Relaxed surfaces of Tl2Sb4S (P-3m1)

Miller indices refer to the conventional cell with roughly a = 4.2 Å, c = 14.7 Å. A slab's termination, or an adsorbate's site, needn't be the most stable one. Unless it was free, the lattice is the bulk crystal's, which may come from another functional.

A (0001) slab (1 S, 4 Sb and 2 Tl atoms), relaxed in r2SCAN+rVV10 with the first 2 atoms held:
7
Lattice="4.1765 0 0 -2.0882 3.6169 0 0 0 26.2068" pbc="T T F"
Sb 2.088 1.206 11.226
Sb 0 0 12.807
Sb 0 0 7.218
Sb 0 2.411 8.786
Tl 2.088 1.206 15.704
S 0 0 17.368
Tl 0 2.411 19.034

A (0001) slab (1 S, 4 Sb and 2 Tl atoms), relaxed in r2SCAN+rVV10:
7
Lattice="4.1765 0 0 -2.0882 3.6169 0 0 0 26.6495" pbc="T T F"
Sb 2.088 1.206 7.116
Sb 0 0 8.709
Tl 2.088 1.206 11.671
S 0 0 13.325
Tl 0 2.411 14.978
Sb 0 0 17.94
Sb 0 2.411 19.534
